Relaxed structures from a DFT study of octafluorocyclobutane adsorbed on Si(100)-(2×1), with one F on each dimer atom

They can include metastable forms and reference structures, such as a clean host or a free molecule. Learned potentials proposed many of the starting structures, and made any amorphous part.

A slab (C4F16H16Si56), relaxed in r2SCAN+rVV10 with the first 32 atoms held:
92
Lattice="10.8715 0 0 0 10.8715 0 0 0 31" pbc="T T F"
H 0.805 0.805 5.004
H 6.24 0.804 5
H 1.912 1.912 5.004
H 7.35 1.914 5
H 3.523 3.523 5.004
H 8.957 3.522 5
H 4.63 4.63 5.004
H 10.068 4.632 5
H 0.804 6.24 5
H 6.241 6.241 5.004
H 7.348 7.348 5.004
H 1.914 7.35 5
H 3.522 8.957 5
H 8.959 8.959 5.004
H 4.632 10.068 5
H 10.066 10.066 5.004
Si 0 0 5.927
Si 5.436 0 5.927
Si 2.718 2.718 5.927
Si 8.154 2.718 5.927
Si 0 5.436 5.927
Si 5.436 5.436 5.927
Si 2.718 8.154 5.927
Si 8.154 8.154 5.927
Si 4.077 1.359 7.286
Si 9.513 1.359 7.286
Si 1.359 4.077 7.286
Si 6.795 4.077 7.286
Si 4.077 6.795 7.286
Si 9.513 6.795 7.286
Si 1.359 9.513 7.286
Si 6.795 9.513 7.286
Si 8.135 0.018 8.643
Si 5.454 2.699 8.643
Si 10.853 2.74 8.641
Si 8.175 5.418 8.641
Si 2.697 5.456 8.645
Si 0.02 8.133 8.645
Si 5.417 8.172 8.642
Si 2.737 10.852 8.641
Si 1.359 1.361 9.928
Si 4.074 4.076 9.934
Si 6.796 6.795 9.93
Si 9.512 9.51 9.934
Si 6.794 1.358 10.065
Si 9.521 4.086 10.066
Si 1.358 6.793 10.074
Si 4.07 9.505 10.064
Si 0.002 0.002 11.254
Si 2.713 2.718 11.262
Si 5.435 5.439 11.256
Si 8.155 8.148 11.265
Si 8.161 2.725 11.442
Si 5.428 10.863 11.447
Si 0.003 5.44 11.476
Si 2.715 8.15 11.468
Si 9.569 1.317 12.71
Si 4.018 1.399 12.718
Si 1.417 4.021 12.746
Si 6.752 4.134 12.71
Si 4.133 6.736 12.737
Si 6.835 9.453 12.719
Si 1.3 9.57 12.731
Si 9.459 6.853 12.751
Si 2.213 0.5 13.937
Si 0.498 2.211 13.937
Si 4.963 3.192 13.902
Si 3.261 4.896 13.918
Si 7.649 5.931 13.939
Si 5.938 7.648 13.941
Si 10.335 8.701 13.919
Si 8.628 10.399 13.902
F 2.607 0.107 15.439
F 0.088 2.586 15.439
F 5.348 2.812 15.409
F 8.021 5.511 15.439
F 5.547 8.041 15.443
F 8.248 10.784 15.409
F 2.972 5.205 15.466
F 10.657 8.43 15.463
F 0.299 5.756 15.798
F 2.167 7.623 16.448
C 0.704 5.742 17.082
F 1.042 4.503 17.433
C 1.796 6.821 17.453
F 9.48 6.936 17.508
F 2.873 6.303 18.044
C 10.566 6.421 18.084
F 0.46 8.743 18.17
C 0.789 7.486 18.466
F 10.214 5.626 19.097
F 1.188 7.404 19.738

A slab (C4F16H16Si56), relaxed in r2SCAN+rVV10 with the first 32 atoms held:
92
Lattice="10.8715 0 0 0 10.8715 0 0 0 31" pbc="T T F"
H 0.805 0.805 5.004
H 6.24 0.804 5
H 1.912 1.912 5.004
H 7.35 1.914 5
H 3.523 3.523 5.004
H 8.957 3.522 5
H 4.63 4.63 5.004
H 10.068 4.632 5
H 0.804 6.24 5
H 6.241 6.241 5.004
H 7.348 7.348 5.004
H 1.914 7.35 5
H 3.522 8.957 5
H 8.959 8.959 5.004
H 4.632 10.068 5
H 10.066 10.066 5.004
Si 0 0 5.927
Si 5.436 0 5.927
Si 2.718 2.718 5.927
Si 8.154 2.718 5.927
Si 0 5.436 5.927
Si 5.436 5.436 5.927
Si 2.718 8.154 5.927
Si 8.154 8.154 5.927
Si 4.077 1.359 7.286
Si 9.513 1.359 7.286
Si 1.359 4.077 7.286
Si 6.795 4.077 7.286
Si 4.077 6.795 7.286
Si 9.513 6.795 7.286
Si 1.359 9.513 7.286
Si 6.795 9.513 7.286
Si 8.135 0.019 8.644
Si 5.455 2.7 8.644
Si 10.853 2.739 8.641
Si 8.174 5.418 8.641
Si 2.698 5.456 8.646
Si 0.02 8.134 8.646
Si 5.415 8.172 8.64
Si 2.737 10.851 8.641
Si 1.359 1.36 9.928
Si 4.077 4.078 9.935
Si 6.795 6.795 9.928
Si 9.513 9.513 9.936
Si 6.795 1.36 10.067
Si 9.521 4.085 10.064
Si 1.359 6.795 10.074
Si 4.069 9.505 10.064
Si 0.004 0.003 11.259
Si 2.715 2.716 11.259
Si 5.438 5.44 11.26
Si 8.151 8.151 11.26
Si 8.162 2.727 11.445
Si 5.427 10.864 11.446
Si 0.003 5.439 11.471
Si 2.715 8.151 11.471
Si 9.572 1.321 12.716
Si 4.018 1.398 12.717
Si 1.417 4.02 12.739
Si 6.756 4.137 12.716
Si 4.134 6.737 12.739
Si 9.455 6.854 12.739
Si 6.833 9.454 12.717
Si 1.301 9.57 12.738
Si 2.216 0.501 13.943
Si 0.503 2.216 13.942
Si 4.965 3.19 13.899
Si 3.262 4.891 13.91
Si 7.652 5.94 13.943
Si 5.937 7.652 13.943
Si 10.328 8.699 13.912
Si 8.626 10.401 13.899
F 2.612 0.112 15.445
F 0.108 2.607 15.444
F 5.344 2.814 15.409
F 8.042 5.542 15.444
F 5.546 8.046 15.445
F 8.249 10.781 15.409
F 2.969 5.182 15.46
F 10.62 8.407 15.457
F 2.35 7.8 15.986
F 0.432 5.889 16.167
C 2.219 7.24 17.201
C 1.1 6.13 17.305
F 3.411 6.844 17.645
F 1.533 4.982 17.825
F 1.013 9.3 17.757
F 9.979 7.414 17.928
C 1.432 8.128 18.237
C 0.313 7.022 18.338
F 2.097 8.315 19.38
F 0.225 6.468 19.551

A slab (C4F16H16Si56), relaxed in r2SCAN+rVV10 with the first 32 atoms held:
92
Lattice="10.8715 0 0 0 10.8715 0 0 0 31" pbc="T T F"
H 0.805 0.805 5.004
H 6.24 0.804 5
H 1.912 1.912 5.004
H 7.35 1.914 5
H 3.523 3.523 5.004
H 8.957 3.522 5
H 4.63 4.63 5.004
H 10.068 4.632 5
H 0.804 6.24 5
H 6.241 6.241 5.004
H 7.348 7.348 5.004
H 1.914 7.35 5
H 3.522 8.957 5
H 8.959 8.959 5.004
H 4.632 10.068 5
H 10.066 10.066 5.004
Si 0 0 5.927
Si 5.436 0 5.927
Si 2.718 2.718 5.927
Si 8.154 2.718 5.927
Si 0 5.436 5.927
Si 5.436 5.436 5.927
Si 2.718 8.154 5.927
Si 8.154 8.154 5.927
Si 4.077 1.359 7.286
Si 9.513 1.359 7.286
Si 1.359 4.077 7.286
Si 6.795 4.077 7.286
Si 4.077 6.795 7.286
Si 9.513 6.795 7.286
Si 1.359 9.513 7.286
Si 6.795 9.513 7.286
Si 8.134 0.021 8.645
Si 5.457 2.698 8.645
Si 10.85 2.736 8.642
Si 8.172 5.414 8.641
Si 2.701 5.455 8.643
Si 0.019 8.137 8.643
Si 5.418 8.173 8.642
Si 2.737 10.854 8.642
Si 1.356 1.358 9.93
Si 4.081 4.077 9.934
Si 6.794 6.792 9.929
Si 9.513 9.516 9.934
Si 6.796 1.361 10.076
Si 9.501 4.065 10.066
Si 1.36 6.796 10.064
Si 4.086 9.522 10.064
Si 10.869 0.007 11.266
Si 2.718 2.715 11.254
Si 5.442 5.433 11.266
Si 8.15 8.153 11.254
Si 10.863 5.427 11.437
Si 2.728 8.163 11.443
Si 5.44 0.005 11.471
Si 8.148 2.712 11.483
Si 4.019 1.42 12.737
Si 1.398 4.02 12.705
Si 4.136 6.758 12.715
Si 9.455 6.833 12.705
Si 6.856 9.455 12.737
Si 1.322 9.572 12.715
Si 9.566 1.298 12.758
Si 6.733 4.13 12.757
Si 2.215 0.506 13.939
Si 0.506 2.224 13.939
Si 4.876 3.265 13.923
Si 3.18 4.971 13.895
Si 7.659 5.941 13.939
Si 5.941 7.651 13.939
Si 10.406 8.616 13.895
Si 8.701 10.312 13.924
F 2.606 0.11 15.44
F 0.138 2.647 15.438
F 2.793 5.352 15.402
F 8.084 5.573 15.438
F 5.546 8.042 15.44
F 10.787 8.229 15.402
F 5.123 2.966 15.48
F 8.402 10.558 15.481
F 7.762 2.324 15.784
F 6.308 0.871 16.573
C 7.221 1.784 16.897
F 9.563 1.307 17.484
F 6.743 4.127 17.481
C 8.307 1.3 17.927
C 6.735 2.871 17.926
F 8.008 0.111 18.46
F 5.546 2.573 18.457
C 7.936 2.502 18.872
F 8.882 3.447 18.892
F 7.596 2.162 20.114
